Relaxed surfaces of Y2In2Se5 (P-3m1)

Miller indices refer to the conventional cell with roughly a = 4.1 Å, c = 16.4 Å. A slab's termination, or an adsorbate's site, needn't be the most stable one. Unless it was free, the lattice is the bulk crystal's, which may come from another functional.

A (0001) slab (2 In, 5 Se and 2 Y atoms), relaxed in r2SCAN+rVV10 with the first 3 atoms held:
9
Lattice="4.1305 0 0 -2.0652 3.5771 0 0 0 30.0832" pbc="T T F"
Y 0 0 12.924
Se 0 2.385 14.276
Se 2.065 1.192 17.444
Se 0 0 7.972
In 0 2.385 9.215
Se 2.065 1.192 11.046
Y 0 0 18.798
Se 0 2.385 20.672
In 2.065 1.192 22.45

A (0001) slab (2 In, 5 Se and 2 Y atoms), relaxed in r2SCAN+rVV10 with the first 3 atoms held:
9
Lattice="4.1305 0 0 -2.0652 3.5771 0 0 0 28.5516" pbc="T T F"
In 2.065 1.192 12.639
Se 0 0 14.276
In 0 2.385 15.913
Se 2.065 1.192 7.647
Y 0 0 8.997
Se 0 2.385 10.882
Se 2.065 1.192 17.67
Y 0 0 19.555
Se 0 2.385 20.905
